Relaxed structures: Fm-3m KCl(100) on Pnnm In4Te3(010)

3 cells of KCl(100) on 1 of In4Te3(010), with [011] along [001]; the film is strained by +0.9% and −3.0% in the plane and +0.5% along its normal. The learned potential PET-MAD placed the film on the substrate, for up to three pairs of terminations. DFT then relaxed up to 6 Å on each side of the interface, with the rest of the substrate held and the rest of the film rigid, and the same atoms of each slab alone.

The interface (18 Cl, 24 In, 18 K and 18 Te atoms), relaxed in r2SCAN+rVV10:
78
Lattice="4.45 0 0 0 12.8343 0 0 0 60.48" pbc="T T F"
Te 4.448 8.245 7.902
In 4.447 11.348 8.324
In 2.222 8.19 9.661
Te 2.225 10.954 10.682
In 2.232 6.761 12.055
Te 2.233 1.772 12.453
In 4.448 10.904 12.65
Te 0.005 8.155 13.421
In 2.22 4.37 13.575
In 0.011 0.576 13.92
Te 0 4.62 15.448
In 2.225 7.755 15.831
Te 2.225 10.923 15.759
In 0 1.874 16.384
In 0 10.96 17.548
In 2.225 5.079 18.101
Te 2.225 1.911 18.172
Te 0 8.214 18.484
In 0 12.512 19.865
In 2.225 8.41 20.354
Te 0 4.664 20.521
Te 2.225 11.081 21.3
In 0 1.993 21.466
In 2.225 6.095 21.956
Te 2.225 1.797 23.336
Te 0 8.328 23.648
In 0 11.496 23.72
In 2.225 4.543 24.273
In 2.225 8.291 25.437
In 0 1.338 25.989
Te 0 4.506 26.061
Te 2.225 11.037 26.373
In 2.226 7.007 27.925
In 0 10.798 28.225
Te 2.227 1.823 28.402
In 2.224 4.543 29.303
Te 0 8.241 29.385
In 0.003 0.368 29.703
Te 0.001 4.594 31.25
In 4.448 1.803 32.073
Te 2.224 1.67 33.819
In 2.216 4.774 33.757
Cl 0.044 4.925 36.695
K 2.269 7.141 36.875
Cl 0.044 9.246 36.897
K 2.268 11.42 36.859
Cl 0.042 0.682 37.084
K 2.269 2.766 37.109
K 0.047 4.954 40.022
Cl 2.272 7.068 39.996
K 0.047 9.234 40.021
Cl 2.271 11.351 40.046
K 0.047 0.643 40.113
Cl 2.272 2.83 40.124
Cl 0.049 0.66 43.183
K 2.274 2.799 43.183
Cl 0.049 4.938 43.183
K 2.274 7.077 43.183
Cl 0.049 9.216 43.183
K 2.274 11.355 43.183
K 0.049 0.66 46.319
Cl 2.274 2.799 46.319
K 0.049 4.938 46.319
Cl 2.274 7.077 46.319
K 0.049 9.216 46.319
Cl 2.274 11.355 46.319
Cl 0.053 0.664 49.45
K 2.28 2.804 49.45
Cl 0.053 4.942 49.45
K 2.28 7.082 49.45
Cl 0.053 9.22 49.45
K 2.28 11.36 49.45
K 0.047 0.662 52.553
Cl 2.271 2.802 52.577
K 0.047 4.941 52.553
Cl 2.271 7.08 52.577
K 0.047 9.219 52.553
Cl 2.271 11.358 52.577

The strained slab of Fm-3m KCl(100) alone (18 Cl and 18 K atoms), relaxed in r2SCAN+rVV10:
36
Lattice="4.45 0 0 0 12.8343 0 0 0 28.8" pbc="T T F"
Cl 0.047 0.662 6.578
K 2.275 2.802 6.599
Cl 0.049 4.941 6.578
K 2.276 7.08 6.601
Cl 0.05 9.218 6.58
K 2.274 11.355 6.601
K 0.049 0.656 9.697
Cl 2.271 2.797 9.701
K 0.05 4.936 9.699
Cl 2.277 7.071 9.704
K 0.054 9.209 9.701
Cl 2.273 11.351 9.703
Cl 0.052 0.655 12.829
K 2.277 2.794 12.829
Cl 0.052 4.933 12.829
K 2.277 7.072 12.829
Cl 0.052 9.211 12.829
K 2.277 11.35 12.829
K 0.052 0.655 15.965
Cl 2.277 2.794 15.965
K 0.052 4.933 15.965
Cl 2.277 7.072 15.965
K 0.052 9.211 15.965
Cl 2.277 11.35 15.965
Cl 0.056 0.659 19.095
K 2.283 2.798 19.096
Cl 0.056 4.937 19.095
K 2.283 7.076 19.096
Cl 0.056 9.215 19.095
K 2.283 11.354 19.096
K 0.05 0.657 22.199
Cl 2.273 2.796 22.223
K 0.05 4.935 22.199
Cl 2.273 7.074 22.223
K 0.05 9.213 22.199
Cl 2.273 11.352 22.223
